Relaxed surfaces of PtCu2Ni2Al5 (P4/mmm)

Miller indices refer to the conventional cell with roughly a = 2.9 Å, c = 14.7 Å. A slab's termination, or an adsorbate's site, needn't be the most stable one. Unless it was free, the lattice is the bulk crystal's, which may come from another functional.

A (110) slab (25 Al, 10 Cu, 10 Ni and 5 Pt atoms), relaxed in r2SCAN:
50
Lattice="4.1607 0 0 0 14.7109 0 0 0 22.5415" pbc="T T F"
Al 2.08 1.529 6.931
Al 2.08 13.182 6.931
Pt 0 0 7.102
Cu 0 3.097 7.101
Al 2.08 4.572 7.075
Al 2.08 7.355 7.132
Al 2.08 10.139 7.075
Cu 0 11.614 7.101
Ni 0 5.954 7.286
Ni 0 8.757 7.286
Al 0 1.566 9.104
Al 0 13.145 9.104
Pt 2.08 0 9.198
Cu 2.08 3.036 9.183
Al 0 4.535 9.185
Ni 2.08 5.93 9.239
Al 0 7.355 9.231
Ni 2.08 8.781 9.239
Al 0 10.175 9.185
Cu 2.08 11.675 9.183
Pt 0 0 11.271
Al 2.08 1.576 11.271
Cu 0 3.046 11.271
Al 2.08 4.541 11.271
Ni 0 5.92 11.271
Al 2.08 7.355 11.271
Ni 0 8.79 11.271
Al 2.08 10.169 11.271
Cu 0 11.665 11.271
Al 2.08 13.135 11.271
Pt 2.08 0 13.343
Ni 2.08 5.93 13.303
Al 0 7.355 13.311
Ni 2.08 8.781 13.303
Al 0 1.566 13.438
Cu 2.08 3.036 13.358
Al 0 4.535 13.356
Al 0 10.175 13.356
Cu 2.08 11.675 13.358
Al 0 13.145 13.438
Ni 0 5.954 15.256
Ni 0 8.757 15.256
Pt 0 0 15.439
Cu 0 3.097 15.441
Al 2.08 7.355 15.41
Cu 0 11.614 15.441
Al 2.08 4.572 15.466
Al 2.08 10.139 15.466
Al 2.08 1.529 15.61
Al 2.08 13.182 15.61

A (110) slab with H added as an adsorbate (50 Al, 20 Cu, 1 H, 20 Ni and 10 Pt atoms), relaxed in r2SCAN with the first 60 atoms held:
101
Lattice="8.3215 0 0 0 14.7109 0 0 0 22.5415" pbc="T T F"
Al 2.08 1.529 5.681
Al 6.241 1.529 5.681
Al 2.08 13.182 5.681
Al 6.241 13.182 5.681
Al 2.08 4.572 5.825
Al 6.241 4.572 5.825
Al 2.08 10.139 5.825
Al 6.241 10.139 5.825
Pt 0 0 5.852
Pt 4.161 0 5.852
Cu 0 3.097 5.851
Cu 4.161 3.097 5.851
Al 2.08 7.355 5.882
Al 6.241 7.355 5.882
Cu 0 11.614 5.851
Cu 4.161 11.614 5.851
Ni 0 5.954 6.036
Ni 4.161 5.954 6.036
Ni 0 8.757 6.036
Ni 4.161 8.757 6.036
Pt 2.08 0 7.948
Pt 6.241 0 7.948
Al 0 1.566 7.854
Al 4.161 1.566 7.854
Cu 2.08 3.036 7.933
Cu 6.241 3.036 7.933
Al 0 4.535 7.935
Al 4.161 4.535 7.935
Al 0 10.175 7.935
Al 4.161 10.175 7.935
Cu 2.08 11.675 7.933
Cu 6.241 11.675 7.933
Al 0 13.145 7.854
Al 4.161 13.145 7.854
Ni 2.08 5.93 7.989
Ni 6.241 5.93 7.989
Al 0 7.355 7.981
Al 4.161 7.355 7.981
Ni 2.08 8.781 7.989
Ni 6.241 8.781 7.989
Pt 0 0 10.021
Pt 4.161 0 10.021
Al 2.08 1.576 10.021
Al 6.241 1.576 10.021
Cu 0 3.046 10.021
Cu 4.161 3.046 10.021
Al 2.08 4.541 10.021
Al 6.241 4.541 10.021
Ni 0 5.92 10.021
Ni 4.161 5.92 10.021
Al 2.08 7.355 10.021
Al 6.241 7.355 10.021
Ni 0 8.79 10.021
Ni 4.161 8.79 10.021
Al 2.08 10.169 10.021
Al 6.241 10.169 10.021
Cu 0 11.665 10.021
Cu 4.161 11.665 10.021
Al 2.08 13.135 10.021
Al 6.241 13.135 10.021
Al 0.002 7.355 12.025
Pt 2.082 0 12.097
Pt 6.247 0 12.096
Cu 2.083 3.035 12.105
Cu 6.248 3.038 12.111
Al 0.005 4.539 12.125
Al 4.165 4.533 12.104
Ni 2.076 5.941 12.073
Ni 6.255 5.936 12.075
Al 4.168 7.355 12.052
Ni 2.076 8.769 12.073
Ni 6.255 8.774 12.075
Al 0.005 10.172 12.125
Al 4.165 10.178 12.104
Cu 2.083 11.676 12.105
Cu 6.248 11.673 12.111
Al 0.003 1.569 12.192
Al 4.165 1.567 12.188
Al 0.003 13.141 12.192
Al 4.165 13.144 12.188
Ni 4.16 5.936 14.015
Ni 8.32 6.017 14.044
Ni 8.32 8.694 14.044
Ni 4.16 8.775 14.015
Al 2.149 7.355 14.141
Al 6.179 7.355 14.143
Pt 0.006 0 14.197
Pt 4.166 0 14.195
Cu 0.005 3.087 14.211
Cu 4.169 3.096 14.201
Al 2.084 4.554 14.216
Al 6.249 4.565 14.227
Al 6.249 10.146 14.227
Al 2.084 10.157 14.216
Cu 0.005 11.624 14.211
Cu 4.169 11.615 14.201
Al 2.086 1.536 14.363
Al 6.247 1.535 14.364
Al 2.086 13.175 14.363
Al 6.247 13.176 14.364
H 0.338 7.355 14.993

A (110) slab with H added as an adsorbate (50 Al, 20 Cu, 1 H, 20 Ni and 10 Pt atoms), relaxed in r2SCAN with the first 60 atoms held:
101
Lattice="8.3215 0 0 0 14.7109 0 0 0 22.5415" pbc="T T F"
Al 2.08 1.529 5.681
Al 6.241 1.529 5.681
Al 2.08 13.182 5.681
Al 6.241 13.182 5.681
Al 2.08 4.572 5.825
Al 6.241 4.572 5.825
Al 2.08 10.139 5.825
Al 6.241 10.139 5.825
Pt 0 0 5.852
Pt 4.161 0 5.852
Cu 0 3.097 5.851
Cu 4.161 3.097 5.851
Al 2.08 7.355 5.882
Al 6.241 7.355 5.882
Cu 0 11.614 5.851
Cu 4.161 11.614 5.851
Ni 0 5.954 6.036
Ni 4.161 5.954 6.036
Ni 0 8.757 6.036
Ni 4.161 8.757 6.036
Pt 2.08 0 7.948
Pt 6.241 0 7.948
Al 0 1.566 7.854
Al 4.161 1.566 7.854
Cu 2.08 3.036 7.933
Cu 6.241 3.036 7.933
Al 0 4.535 7.935
Al 4.161 4.535 7.935
Al 0 10.175 7.935
Al 4.161 10.175 7.935
Cu 2.08 11.675 7.933
Cu 6.241 11.675 7.933
Al 0 13.145 7.854
Al 4.161 13.145 7.854
Ni 2.08 5.93 7.989
Ni 6.241 5.93 7.989
Al 0 7.355 7.981
Al 4.161 7.355 7.981
Ni 2.08 8.781 7.989
Ni 6.241 8.781 7.989
Pt 0 0 10.021
Pt 4.161 0 10.021
Al 2.08 1.576 10.021
Al 6.241 1.576 10.021
Cu 0 3.046 10.021
Cu 4.161 3.046 10.021
Al 2.08 4.541 10.021
Al 6.241 4.541 10.021
Ni 0 5.92 10.021
Ni 4.161 5.92 10.021
Al 2.08 7.355 10.021
Al 6.241 7.355 10.021
Ni 0 8.79 10.021
Ni 4.161 8.79 10.021
Al 2.08 10.169 10.021
Al 6.241 10.169 10.021
Cu 0 11.665 10.021
Cu 4.161 11.665 10.021
Al 2.08 13.135 10.021
Al 6.241 13.135 10.021
Pt 2.079 0.006 12.097
Pt 6.242 0.018 12.098
Cu 2.064 3.047 12.143
Cu 6.243 3.028 12.114
Al 4.168 4.537 12.098
Al 8.315 4.537 12.07
Ni 2.074 5.927 12.071
Ni 6.252 5.936 12.078
Al 0.003 7.349 12.082
Al 4.163 7.36 12.053
Ni 2.078 8.774 12.054
Ni 6.247 8.771 12.058
Al 0.001 10.172 12.111
Al 4.162 10.173 12.111
Cu 2.081 11.676 12.107
Cu 6.243 11.673 12.107
Al 0.003 1.567 12.194
Al 4.155 1.569 12.184
Al 4.164 13.144 12.185
Al 8.32 13.144 12.185
Ni 4.159 5.981 14.007
Ni 0.005 8.763 14.023
Ni 4.167 8.758 14.016
Ni 0 5.863 14.067
Cu 4.146 3.059 14.211
Cu 8.312 3.113 14.205
Al 2.156 4.583 14.203
Al 6.168 4.564 14.192
Al 2.081 7.37 14.158
Al 6.253 7.356 14.174
Al 2.084 10.145 14.222
Al 6.245 10.141 14.222
Cu 0.003 11.618 14.199
Cu 4.165 11.615 14.197
Pt 4.163 14.703 14.194
Pt 8.319 14.699 14.2
Al 2.08 1.514 14.365
Al 6.24 1.532 14.369
Al 2.082 13.171 14.363
Al 6.241 13.17 14.363
H 0.449 4.663 15.076

A (110) slab with H added as an adsorbate (50 Al, 20 Cu, 1 H, 20 Ni and 10 Pt atoms), relaxed in r2SCAN with the first 60 atoms held:
101
Lattice="8.3215 0 0 0 14.7109 0 0 0 22.5415" pbc="T T F"
Al 2.08 1.529 5.681
Al 6.241 1.529 5.681
Al 2.08 13.182 5.681
Al 6.241 13.182 5.681
Al 2.08 4.572 5.825
Al 6.241 4.572 5.825
Al 2.08 10.139 5.825
Al 6.241 10.139 5.825
Pt 0 0 5.852
Pt 4.161 0 5.852
Cu 0 3.097 5.851
Cu 4.161 3.097 5.851
Al 2.08 7.355 5.882
Al 6.241 7.355 5.882
Cu 0 11.614 5.851
Cu 4.161 11.614 5.851
Ni 0 5.954 6.036
Ni 4.161 5.954 6.036
Ni 0 8.757 6.036
Ni 4.161 8.757 6.036
Pt 2.08 0 7.948
Pt 6.241 0 7.948
Al 0 1.566 7.854
Al 4.161 1.566 7.854
Cu 2.08 3.036 7.933
Cu 6.241 3.036 7.933
Al 0 4.535 7.935
Al 4.161 4.535 7.935
Al 0 10.175 7.935
Al 4.161 10.175 7.935
Cu 2.08 11.675 7.933
Cu 6.241 11.675 7.933
Al 0 13.145 7.854
Al 4.161 13.145 7.854
Ni 2.08 5.93 7.989
Ni 6.241 5.93 7.989
Al 0 7.355 7.981
Al 4.161 7.355 7.981
Ni 2.08 8.781 7.989
Ni 6.241 8.781 7.989
Pt 0 0 10.021
Pt 4.161 0 10.021
Al 2.08 1.576 10.021
Al 6.241 1.576 10.021
Cu 0 3.046 10.021
Cu 4.161 3.046 10.021
Al 2.08 4.541 10.021
Al 6.241 4.541 10.021
Ni 0 5.92 10.021
Ni 4.161 5.92 10.021
Al 2.08 7.355 10.021
Al 6.241 7.355 10.021
Ni 0 8.79 10.021
Ni 4.161 8.79 10.021
Al 2.08 10.169 10.021
Al 6.241 10.169 10.021
Cu 0 11.665 10.021
Cu 4.161 11.665 10.021
Al 2.08 13.135 10.021
Al 6.241 13.135 10.021
Cu 2.087 3.047 12.099
Cu 6.234 3.047 12.099
Al 0 4.547 12.098
Al 4.16 4.539 12.11
Ni 2.082 5.937 12.056
Ni 6.239 5.936 12.056
Al 0 7.355 12.063
Al 4.16 7.355 12.061
Ni 2.082 8.774 12.056
Ni 6.239 8.774 12.056
Al 0 10.164 12.098
Al 4.16 10.172 12.11
Cu 2.087 11.664 12.099
Cu 6.234 11.664 12.099
Pt 2.017 0 12.151
Pt 6.303 0 12.151
Al 0 1.594 12.188
Al 4.16 1.553 12.171
Al 0 13.117 12.188
Al 4.16 13.158 12.171
Ni -0.001 5.954 14.015
Ni 4.16 5.959 14.016
Ni -0.001 8.757 14.015
Ni 4.16 8.752 14.016
Pt 4.16 0 14.188
Cu -0.001 3.143 14.177
Cu 4.16 3.098 14.19
Al 2.087 4.575 14.225
Al 6.234 4.575 14.225
Al 2.079 7.356 14.166
Al 6.242 7.355 14.166
Al 2.087 10.136 14.225
Al 6.233 10.136 14.225
Cu -0.001 11.568 14.177
Cu 4.16 11.613 14.19
Pt 8.319 0 14.342
Al 2.091 1.562 14.337
Al 6.228 1.562 14.338
Al 2.091 13.149 14.337
Al 6.228 13.149 14.338
H 0.005 0 15.931

A (110) slab with CH3 added as an adsorbate (50 Al, 1 C, 20 Cu, 3 H, 20 Ni and 10 Pt atoms), relaxed in r2SCAN with the first 60 atoms held:
104
Lattice="8.3215 0 0 0 14.7109 0 0 0 22.5415" pbc="T T F"
Al 2.08 1.529 5.681
Al 6.241 1.529 5.681
Al 2.08 13.182 5.681
Al 6.241 13.182 5.681
Al 2.08 4.572 5.825
Al 6.241 4.572 5.825
Al 2.08 10.139 5.825
Al 6.241 10.139 5.825
Pt 0 0 5.852
Pt 4.161 0 5.852
Cu 0 3.097 5.851
Cu 4.161 3.097 5.851
Al 2.08 7.355 5.882
Al 6.241 7.355 5.882
Cu 0 11.614 5.851
Cu 4.161 11.614 5.851
Ni 0 5.954 6.036
Ni 4.161 5.954 6.036
Ni 0 8.757 6.036
Ni 4.161 8.757 6.036
Pt 2.08 0 7.948
Pt 6.241 0 7.948
Al 0 1.566 7.854
Al 4.161 1.566 7.854
Cu 2.08 3.036 7.933
Cu 6.241 3.036 7.933
Al 0 4.535 7.935
Al 4.161 4.535 7.935
Al 0 10.175 7.935
Al 4.161 10.175 7.935
Cu 2.08 11.675 7.933
Cu 6.241 11.675 7.933
Al 0 13.145 7.854
Al 4.161 13.145 7.854
Ni 2.08 5.93 7.989
Ni 6.241 5.93 7.989
Al 0 7.355 7.981
Al 4.161 7.355 7.981
Ni 2.08 8.781 7.989
Ni 6.241 8.781 7.989
Pt 0 0 10.021
Pt 4.161 0 10.021
Al 2.08 1.576 10.021
Al 6.241 1.576 10.021
Cu 0 3.046 10.021
Cu 4.161 3.046 10.021
Al 2.08 4.541 10.021
Al 6.241 4.541 10.021
Ni 0 5.92 10.021
Ni 4.161 5.92 10.021
Al 2.08 7.355 10.021
Al 6.241 7.355 10.021
Ni 0 8.79 10.021
Ni 4.161 8.79 10.021
Al 2.08 10.169 10.021
Al 6.241 10.169 10.021
Cu 0 11.665 10.021
Cu 4.161 11.665 10.021
Al 2.08 13.135 10.021
Al 6.241 13.135 10.021
Al 0.016 7.355 12.049
Al 4.182 7.355 12.045
Pt 2.094 0 12.1
Pt 6.256 0 12.096
Cu 2.088 3.024 12.078
Cu 6.268 3.037 12.104
Al 4.179 4.522 12.095
Al 0.018 4.551 12.147
Ni 2.093 5.943 12.083
Ni 6.268 5.93 12.073
Ni 2.093 8.768 12.083
Ni 6.268 8.781 12.073
Al 0.018 10.16 12.147
Al 4.179 10.189 12.095
Cu 2.088 11.687 12.078
Cu 6.268 11.674 12.104
Al 0.012 1.565 12.187
Al 4.178 1.568 12.186
Al 0.012 13.146 12.187
Al 4.178 13.143 12.186
Ni 4.161 5.924 13.999
Ni 4.161 8.787 13.999
Ni 0.007 6.013 14.093
Al 6.153 7.355 14.101
Ni 0.007 8.698 14.093
Pt 0.021 0 14.198
Pt 4.179 0 14.193
Cu 0.015 3.065 14.21
Cu 4.195 3.08 14.206
Al 2.113 4.509 14.171
Al 6.257 4.557 14.215
Al 2.158 7.355 14.152
Al 2.113 10.202 14.171
Al 6.257 10.154 14.215
Cu 0.015 11.646 14.21
Cu 4.195 11.631 14.206
Al 2.102 1.537 14.359
Al 6.262 1.531 14.365
Al 2.102 13.174 14.359
Al 6.262 13.18 14.365
C 0.673 7.355 15.748
H 0.116 6.472 16.107
H 0.116 8.238 16.107
H 1.609 7.355 16.324

A (110) slab with CH3 added as an adsorbate (50 Al, 1 C, 20 Cu, 3 H, 20 Ni and 10 Pt atoms), relaxed in r2SCAN with the first 60 atoms held:
104
Lattice="8.3215 0 0 0 14.7109 0 0 0 22.5415" pbc="T T F"
Al 2.08 1.529 5.681
Al 6.241 1.529 5.681
Al 2.08 13.182 5.681
Al 6.241 13.182 5.681
Al 2.08 4.572 5.825
Al 6.241 4.572 5.825
Al 2.08 10.139 5.825
Al 6.241 10.139 5.825
Pt 0 0 5.852
Pt 4.161 0 5.852
Cu 0 3.097 5.851
Cu 4.161 3.097 5.851
Al 2.08 7.355 5.882
Al 6.241 7.355 5.882
Cu 0 11.614 5.851
Cu 4.161 11.614 5.851
Ni 0 5.954 6.036
Ni 4.161 5.954 6.036
Ni 0 8.757 6.036
Ni 4.161 8.757 6.036
Pt 2.08 0 7.948
Pt 6.241 0 7.948
Al 0 1.566 7.854
Al 4.161 1.566 7.854
Cu 2.08 3.036 7.933
Cu 6.241 3.036 7.933
Al 0 4.535 7.935
Al 4.161 4.535 7.935
Al 0 10.175 7.935
Al 4.161 10.175 7.935
Cu 2.08 11.675 7.933
Cu 6.241 11.675 7.933
Al 0 13.145 7.854
Al 4.161 13.145 7.854
Ni 2.08 5.93 7.989
Ni 6.241 5.93 7.989
Al 0 7.355 7.981
Al 4.161 7.355 7.981
Ni 2.08 8.781 7.989
Ni 6.241 8.781 7.989
Pt 0 0 10.021
Pt 4.161 0 10.021
Al 2.08 1.576 10.021
Al 6.241 1.576 10.021
Cu 0 3.046 10.021
Cu 4.161 3.046 10.021
Al 2.08 4.541 10.021
Al 6.241 4.541 10.021
Ni 0 5.92 10.021
Ni 4.161 5.92 10.021
Al 2.08 7.355 10.021
Al 6.241 7.355 10.021
Ni 0 8.79 10.021
Ni 4.161 8.79 10.021
Al 2.08 10.169 10.021
Al 6.241 10.169 10.021
Cu 0 11.665 10.021
Cu 4.161 11.665 10.021
Al 2.08 13.135 10.021
Al 6.241 13.135 10.021
Ni 2.08 5.96 12.037
Cu 6.241 3.047 12.098
Al 0.019 4.54 12.094
Al 4.141 4.539 12.094
Ni 6.241 5.935 12.057
Al -0.001 7.361 12.062
Al 4.162 7.36 12.062
Ni 2.08 8.79 12.056
Ni 6.241 8.778 12.052
Al 4.165 10.173 12.106
Al 8.317 10.174 12.106
Cu 2.081 11.652 12.092
Cu 6.24 11.678 12.116
Pt 2.08 14.701 12.082
Pt 6.24 14.669 12.079
Al 4.169 1.55 12.178
Al 8.312 1.548 12.18
Al 0.009 13.131 12.188
Al 4.151 13.132 12.189
Cu 2.079 2.95 12.277
Ni 4.168 5.957 14.004
Ni 8.316 5.958 14.004
Ni 0 8.764 14.015
Ni 4.161 8.764 14.014
Cu 0.014 3.084 14.134
Cu 4.15 3.086 14.135
Pt 0.014 0.021 14.167
Pt 4.145 0.027 14.168
Al 2.081 4.614 14.203
Al 6.242 4.561 14.208
Al 2.081 7.362 14.157
Al 6.241 7.356 14.161
Al 2.08 10.146 14.227
Al 6.241 10.135 14.228
Cu 4.172 11.601 14.202
Cu 8.31 11.603 14.203
Al 2.081 13.155 14.312
Al 6.241 1.532 14.362
Al 6.24 13.207 14.36
Al 2.077 1.34 15.004
C 2.074 1.821 16.919
H 1.191 2.399 17.192
H 2.964 2.391 17.189
H 2.071 0.898 17.503

A (110) slab (50 Al, 20 Cu, 20 Ni and 10 Pt atoms), relaxed in r2SCAN with the first 60 atoms held:
100
Lattice="8.3215 0 0 0 14.7109 0 0 0 22.5415" pbc="T T F"
Al 2.08 1.529 5.681
Al 6.241 1.529 5.681
Al 2.08 13.182 5.681
Al 6.241 13.182 5.681
Al 2.08 4.572 5.825
Al 6.241 4.572 5.825
Al 2.08 10.139 5.825
Al 6.241 10.139 5.825
Pt 0 0 5.852
Pt 4.161 0 5.852
Cu 0 3.097 5.851
Cu 4.161 3.097 5.851
Al 2.08 7.355 5.882
Al 6.241 7.355 5.882
Cu 0 11.614 5.851
Cu 4.161 11.614 5.851
Ni 0 5.954 6.036
Ni 4.161 5.954 6.036
Ni 0 8.757 6.036
Ni 4.161 8.757 6.036
Pt 2.08 0 7.948
Pt 6.241 0 7.948
Al 0 1.566 7.854
Al 4.161 1.566 7.854
Cu 2.08 3.036 7.933
Cu 6.241 3.036 7.933
Al 0 4.535 7.935
Al 4.161 4.535 7.935
Al 0 10.175 7.935
Al 4.161 10.175 7.935
Cu 2.08 11.675 7.933
Cu 6.241 11.675 7.933
Al 0 13.145 7.854
Al 4.161 13.145 7.854
Ni 2.08 5.93 7.989
Ni 6.241 5.93 7.989
Al 0 7.355 7.981
Al 4.161 7.355 7.981
Ni 2.08 8.781 7.989
Ni 6.241 8.781 7.989
Pt 0 0 10.021
Pt 4.161 0 10.021
Al 2.08 1.576 10.021
Al 6.241 1.576 10.021
Cu 0 3.046 10.021
Cu 4.161 3.046 10.021
Al 2.08 4.541 10.021
Al 6.241 4.541 10.021
Ni 0 5.92 10.021
Ni 4.161 5.92 10.021
Al 2.08 7.355 10.021
Al 6.241 7.355 10.021
Ni 0 8.79 10.021
Ni 4.161 8.79 10.021
Al 2.08 10.169 10.021
Al 6.241 10.169 10.021
Cu 0 11.665 10.021
Cu 4.161 11.665 10.021
Al 2.08 13.135 10.021
Al 6.241 13.135 10.021
Pt 2.074 0 12.094
Pt 6.238 0 12.095
Cu 2.076 3.036 12.109
Cu 6.234 3.035 12.111
Al 4.157 4.538 12.107
Al 8.317 4.538 12.11
Ni 2.075 5.936 12.056
Ni 6.236 5.937 12.057
Al 4.156 7.355 12.063
Al 8.317 7.355 12.063
Ni 2.075 8.775 12.056
Ni 6.236 8.773 12.057
Al 4.157 10.173 12.107
Al 8.317 10.172 12.11
Cu 2.076 11.675 12.109
Cu 6.234 11.676 12.111
Al 4.156 1.565 12.189
Al 8.317 1.568 12.19
Al 4.156 13.146 12.189
Al 8.317 13.142 12.19
Ni 4.158 5.952 14.014
Ni 8.318 5.956 14.017
Ni 4.158 8.759 14.014
Ni 8.318 8.754 14.017
Pt 4.155 0 14.196
Pt 8.319 0 14.194
Cu 4.158 3.1 14.19
Cu 8.317 3.102 14.196
Al 2.077 4.571 14.219
Al 6.237 4.57 14.218
Al 2.078 7.355 14.169
Al 6.237 7.355 14.17
Al 2.077 10.14 14.219
Al 6.237 10.141 14.218
Cu 4.158 11.611 14.19
Cu 8.317 11.609 14.196
Al 2.076 1.537 14.359
Al 6.237 1.536 14.36
Al 2.076 13.174 14.359
Al 6.237 13.175 14.36
